Relaxed structures: Fm-3m TbAs(100) on P-3m1 Ti2O(10-10)

5 cells of TbAs(100) on 6 of Ti2O(10-10), with [001] along [1-210]; the film is strained by +1.2% and −0.8% in the plane and +0.2% along its normal. The learned potential PET-MAD placed the film on the substrate, for up to three pairs of terminations. DFT then relaxed up to 6 Å on each side of the interface, with the rest of the substrate held and the rest of the film rigid, and the same atoms of each slab alone.

The interface (20 As, 30 O, 20 Tb and 60 Ti atoms), relaxed in r2SCAN+rVV10:
130
Lattice="-5.8963 0 0 -2.9481 -14.4409 0 0 0 35.84" pbc="T T F"
O -7.369 -9.713 6.663
O -4.421 -9.713 6.663
O -4.421 -4.899 6.663
O -1.472 -4.899 6.663
O -4.421 -0.085 6.663
O -1.472 -0.085 6.663
Ti -5.895 -10.766 7.324
Ti -2.947 -10.766 7.324
Ti -5.895 -5.952 7.324
Ti -2.947 -5.952 7.324
Ti -5.895 -1.139 7.324
Ti -2.947 -1.139 7.324
Ti -7.364 -13.115 8.052
Ti -4.416 -13.115 8.052
Ti -7.364 -8.302 8.052
Ti -4.416 -8.302 8.052
Ti -4.416 -3.488 8.052
Ti -1.468 -3.488 8.052
O -5.895 -14.429 8.995
O -2.947 -14.429 8.995
O -5.895 -9.615 8.995
O -2.947 -9.615 8.995
O -5.895 -4.801 8.995
O -2.947 -4.801 8.995
Ti -7.374 -10.92 9.864
Ti -4.426 -10.92 9.864
Ti -4.426 -6.106 9.864
Ti -1.477 -6.106 9.864
Ti -4.426 -1.292 9.864
Ti -1.477 -1.292 9.864
Ti -5.894 -13.155 10.681
Ti -2.946 -13.155 10.681
Ti -5.894 -8.341 10.681
Ti -2.946 -8.341 10.681
Ti -5.894 -3.527 10.681
Ti -2.946 -3.527 10.681
O -7.37 -9.627 11.532
O -4.422 -9.627 11.532
O -4.422 -4.814 11.532
O -1.474 -4.814 11.532
O -4.422 0 11.532
O -1.474 0 11.532
Ti -5.896 -10.924 12.383
Ti -2.948 -10.924 12.383
Ti -5.896 -6.111 12.383
Ti -2.948 -6.111 12.383
Ti -5.896 -1.297 12.383
Ti -2.948 -1.297 12.383
Ti -7.378 -13.134 13.207
Ti -4.415 -13.134 13.207
Ti -7.37 -8.308 13.23
Ti -4.423 -8.308 13.231
Ti -4.427 -3.517 13.245
Ti -1.469 -3.517 13.245
O -2.947 -0.002 14.031
O -2.948 -14.432 14.069
O -5.896 -9.602 14.063
O -2.948 -9.609 14.069
O -5.896 -4.81 14.105
O -2.947 -4.819 14.084
Ti -7.378 -10.913 14.895
Ti -4.413 -10.913 14.896
Ti -4.433 -1.295 14.932
Ti -1.462 -1.295 14.932
Ti -4.424 -6.076 14.978
Ti -1.471 -6.077 14.978
Ti -5.896 -13.16 15.694
Ti -2.947 -13.125 15.756
Ti -5.895 -8.315 15.784
Ti -2.947 -8.327 15.77
Ti -2.947 -3.554 15.779
Ti -5.895 -3.495 15.818
O -7.393 -14.407 16.574
O -4.398 -14.407 16.573
O -7.399 -9.639 16.573
O -4.392 -9.638 16.573
O -4.441 -4.804 16.715
O -1.453 -4.804 16.715
Ti -5.895 -10.889 17.28
Ti -2.947 -1.232 17.313
Ti -2.947 -6.061 17.541
Ti -2.946 -10.907 17.582
Ti -5.895 -6.104 17.673
Ti -5.895 -1.062 17.674
Ti -7.207 -13.11 18.201
Ti -4.583 -13.11 18.2
Ti -4.433 -3.397 18.245
Ti -1.46 -3.397 18.246
Ti -7.38 -8.482 18.26
Ti -4.411 -8.481 18.261
As -2.944 -10.115 20.078
As -2.944 -4.514 20.142
As -5.896 -7.451 20.221
As -5.896 -1.851 20.19
As -5.894 -13.204 20.505
Tb -5.894 -10.4 20.459
Tb -2.947 -1.56 20.482
Tb -2.947 -13.286 20.709
Tb -2.947 -7.261 20.722
Tb -5.892 -4.661 20.736
Tb -5.894 -13.214 23.415
As -5.893 -10.307 23.356
Tb -2.945 -10.314 23.399
Tb -5.894 -7.455 23.426
Tb -2.946 -4.52 23.443
Tb -5.894 -1.663 23.379
As -2.946 -1.676 23.377
As -2.946 -13.208 23.454
As -2.946 -7.43 23.47
As -5.894 -4.554 23.474
As -5.894 -13.21 26.288
Tb -2.944 -13.212 26.318
Tb -5.892 -10.323 26.318
As -2.946 -10.322 26.288
As -5.894 -7.434 26.288
Tb -2.944 -7.435 26.318
Tb -5.892 -4.547 26.318
As -2.946 -4.546 26.288
As -5.894 -1.658 26.288
Tb -2.944 -1.659 26.318
Tb -5.896 -13.21 29.107
Tb -2.948 -10.322 29.107
Tb -5.896 -7.433 29.107
Tb -2.948 -4.545 29.107
Tb -5.896 -1.657 29.107
As -2.946 -13.21 29.249
As -5.894 -10.322 29.249
As -2.946 -7.433 29.249
As -5.894 -4.545 29.249
As -2.946 -1.657 29.249

The strained slab of Fm-3m TbAs(100) alone (20 As and 20 Tb atoms), relaxed in r2SCAN+rVV10:
40
Lattice="-5.8963 0 0 -2.9481 -14.4409 0 0 0 22.4" pbc="T T F"
As -5.89 -13.158 6.806
As -2.942 -10.27 6.806
As -5.89 -7.382 6.806
As -2.942 -4.494 6.806
As -5.89 -1.606 6.806
Tb -2.944 -13.159 6.951
Tb -5.892 -10.27 6.951
Tb -2.944 -7.382 6.951
Tb -5.892 -4.494 6.951
Tb -2.944 -1.606 6.951
Tb -5.89 -13.161 9.735
Tb -2.941 -10.272 9.735
Tb -5.89 -7.384 9.735
Tb -2.941 -4.496 9.735
Tb -5.89 -1.608 9.735
As -2.942 -13.159 9.773
As -5.89 -10.271 9.773
As -2.942 -7.383 9.773
As -5.89 -4.495 9.773
As -2.942 -1.606 9.773
As -5.89 -13.163 12.634
As -2.942 -10.275 12.634
As -5.89 -7.387 12.634
As -2.942 -4.498 12.634
As -5.89 -1.61 12.634
Tb -2.94 -13.164 12.663
Tb -5.888 -10.276 12.663
Tb -2.94 -7.388 12.663
Tb -5.888 -4.5 12.663
Tb -2.94 -1.612 12.663
Tb -5.892 -13.162 15.453
Tb -2.944 -10.274 15.453
Tb -5.892 -7.386 15.453
Tb -2.944 -4.498 15.453
Tb -5.892 -1.61 15.453
As -2.942 -13.162 15.594
As -5.89 -10.274 15.594
As -2.942 -7.386 15.594
As -5.89 -4.498 15.594
As -2.942 -1.609 15.594

The interface (20 As, 30 O, 20 Tb and 60 Ti atoms), relaxed in r2SCAN+rVV10:
130
Lattice="-5.8963 0 0 -2.9481 -14.4409 0 0 0 35.84" pbc="T T F"
Ti -5.899 -10.87 6.69
Ti -2.951 -10.87 6.69
Ti -5.899 -6.057 6.69
Ti -2.951 -6.057 6.69
Ti -5.899 -1.243 6.69
Ti -2.951 -1.243 6.69
Ti -7.369 -13.162 7.494
Ti -4.42 -13.162 7.494
Ti -7.369 -8.349 7.494
Ti -4.42 -8.349 7.494
Ti -4.42 -3.535 7.494
Ti -1.472 -3.535 7.494
O -5.896 -9.636 8.332
O -2.948 -9.636 8.332
O -5.896 -4.822 8.332
O -2.948 -4.822 8.332
O -5.896 -0.008 8.332
O -2.948 -0.008 8.332
Ti -7.371 -10.916 9.175
Ti -4.423 -10.916 9.175
Ti -4.423 -6.103 9.175
Ti -1.475 -6.103 9.175
Ti -4.423 -1.289 9.175
Ti -1.475 -1.289 9.175
Ti -5.894 -13.167 10.032
Ti -2.945 -13.167 10.032
Ti -5.894 -8.353 10.032
Ti -2.945 -8.353 10.032
Ti -5.894 -3.539 10.032
Ti -2.945 -3.539 10.032
O -7.369 -9.631 10.868
O -4.421 -9.631 10.868
O -4.421 -4.817 10.868
O -1.473 -4.817 10.868
O -4.421 -0.003 10.868
O -1.473 -0.003 10.868
Ti -5.896 -10.924 11.71
Ti -2.948 -10.924 11.71
Ti -5.896 -6.111 11.71
Ti -2.948 -6.111 11.71
Ti -5.896 -1.297 11.71
Ti -2.948 -1.297 11.71
Ti -7.37 -13.144 12.561
Ti -4.422 -13.144 12.561
Ti -7.37 -8.33 12.561
Ti -4.422 -8.33 12.561
Ti -4.422 -3.517 12.561
Ti -1.474 -3.517 12.561
O -5.896 -9.643 13.429
O -2.948 -9.633 13.437
O -5.896 -4.824 13.4
O -2.948 -4.815 13.397
O -5.896 -0.004 13.431
O -2.948 -0.015 13.421
Ti -4.427 -6.119 14.211
Ti -1.468 -6.119 14.211
Ti -7.375 -10.943 14.277
Ti -4.416 -10.943 14.276
Ti -4.427 -1.296 14.287
Ti -1.469 -1.296 14.286
Ti -5.896 -13.21 15.14
Ti -2.948 -13.174 15.134
Ti -5.896 -8.368 15.111
Ti -5.896 -3.551 15.071
Ti -2.948 -3.525 15.103
Ti -2.948 -8.301 15.179
O -7.409 -9.642 15.945
O -4.384 -9.643 15.944
O -4.434 -4.851 15.891
O -1.462 -4.851 15.891
O -4.436 -0.066 15.989
O -1.461 -0.066 15.99
Ti -5.895 -6.174 16.744
Ti -2.947 -6.023 16.72
Ti -5.894 -11.002 16.822
Ti -5.896 -1.385 16.893
Ti -2.948 -1.301 16.94
Ti -2.949 -10.938 16.982
Ti -4.424 -3.691 17.648
Ti -1.473 -3.691 17.648
Ti -7.343 -13.273 17.736
Ti -4.45 -13.271 17.738
Ti -7.315 -8.305 17.803
Ti -4.476 -8.3 17.802
O -5.894 -9.569 18.027
O -5.897 -4.882 18.181
O 0 -0.002 18.32
O -5.899 -12.173 18.416
O -2.949 -9.454 18.364
O -2.949 -2.705 18.41
As -2.95 -6.221 19.355
Tb -5.899 -5.979 20.15
As -2.952 -11.84 20.299
As -5.9 -3.063 20.398
As -2.95 -0.15 20.386
Tb -5.9 -11.709 20.584
Tb -2.952 -8.999 20.607
As -5.901 -8.76 20.555
Tb -2.951 -2.956 20.611
Tb -5.898 -0.236 20.563
As -5.899 -5.971 23.293
As -5.901 -11.756 23.444
Tb -2.952 -11.788 23.404
As -2.951 -8.865 23.446
Tb -5.9 -8.836 23.427
Tb -5.9 -3.119 23.379
As -2.952 -3.132 23.431
As -5.899 -0.214 23.447
Tb -2.951 -0.19 23.406
Tb -2.952 -5.998 23.506
Tb -5.899 -11.764 26.328
As -2.953 -11.763 26.299
As -5.901 -8.875 26.299
Tb -2.951 -8.876 26.328
Tb -5.899 -5.988 26.328
As -2.953 -5.986 26.299
As -5.901 -3.098 26.299
Tb -2.951 -3.099 26.328
Tb -5.899 -0.211 26.328
As -2.953 -0.21 26.299
Tb -2.955 -11.762 29.117
Tb -5.903 -8.874 29.117
Tb -2.955 -5.986 29.117
Tb -5.903 -3.098 29.117
Tb -2.955 -0.209 29.117
As -5.9 -11.762 29.259
As -2.952 -8.874 29.259
As -5.9 -5.986 29.259
As -2.952 -3.097 29.259
As -5.9 -0.209 29.259
